Relaxed structures: Fm-3m Pb(110) on Fm-3m CoO(100)

3 cells of Pb(110) on 3 of CoO(100), with [1-1-2] along [01-1]; the film is strained by +4.1% and −2.0% in the plane and −0.7% along its normal. The learned potential PET-MAD placed the film on the substrate, for up to three pairs of terminations. DFT then relaxed up to 6 Å on each side of the interface, with the rest of the substrate held and the rest of the film rigid, and the same atoms of each slab alone.

The strained slab of Fm-3m Pb(110) alone (Pb21), relaxed in r2SCAN+rVV10:
21
Lattice="0 5.9572 0 -8.9471 0 0 0 0 24" pbc="T T F"
Pb -2.244 0.901 7.005
Pb -5.227 2.887 7.005
Pb -8.209 4.872 7.005
Pb -8.213 1.893 8.385
Pb -2.248 3.878 8.385
Pb -5.23 5.864 8.385
Pb -2.238 0.9 10.241
Pb -5.22 2.885 10.241
Pb -8.203 4.871 10.241
Pb -8.207 1.893 12.016
Pb -2.243 3.879 12.016
Pb -5.225 5.864 12.016
Pb -2.24 0.9 13.746
Pb -5.222 2.885 13.746
Pb -8.204 4.871 13.746
Pb -8.218 1.893 15.569
Pb -2.253 3.879 15.569
Pb -5.236 5.865 15.569
Pb -2.24 0.897 17.026
Pb -5.222 2.883 17.026
Pb -8.205 4.869 17.026
